Relaxed crystal structures

La2Cu3Si (P6/mmm), relaxed in r2SCAN:
{"group": "P6/mmm", "cell": {"a": 8.435, "c": 4.138}, "sites": [["La", "1a", 0, 0, 0], ["La", "3f", 0.5, 0, 0], ["Cu", "6m", 0.1695, 0.339, 0.5], ["Si", "2d", "1/3", "2/3", 0.5]]}

La2Ga3Si (P6/mmm), relaxed in r2SCAN:
{"group": "P6/mmm", "cell": {"a": 8.451, "c": 4.492}, "sites": [["La", "1a", 0, 0, 0], ["La", "3f", 0.5, 0, 0], ["Ga", "6m", 0.168, 0.336, 0.5], ["Si", "2d", "1/3", "2/3", 0.5]]}

La3Sn2Si (C2/m), relaxed in r2SCAN:
{"group": "C2/m", "cell": {"a": 11.808, "b": 4.734, "c": 12.977, "beta": 90.09}, "sites": [["La", "4i", 0.145, 0, 0.0689], ["La", "4i", 0.8729, 0, 0.2356], ["La", "4i", 0.1369, 0, 0.4149], ["Si", "4i", 0.4363, 0, 0.0756], ["Sn", "4i", 0.5922, 0, 0.238], ["Sn", "4i", 0.4125, 0, 0.411]]}

Y3Sn2Si (C2/m), relaxed in r2SCAN:
{"group": "C2/m", "cell": {"a": 11.166, "b": 4.426, "c": 12.418, "beta": 90.37}, "sites": [["Y", "4i", 0.1453, 0, 0.0703], ["Y", "4i", 0.8721, 0, 0.2331], ["Y", "4i", 0.1354, 0, 0.4145], ["Si", "4i", 0.4266, 0, 0.0758], ["Sn", "4i", 0.5954, 0, 0.2402], ["Sn", "4i", 0.4078, 0, 0.4112]]}
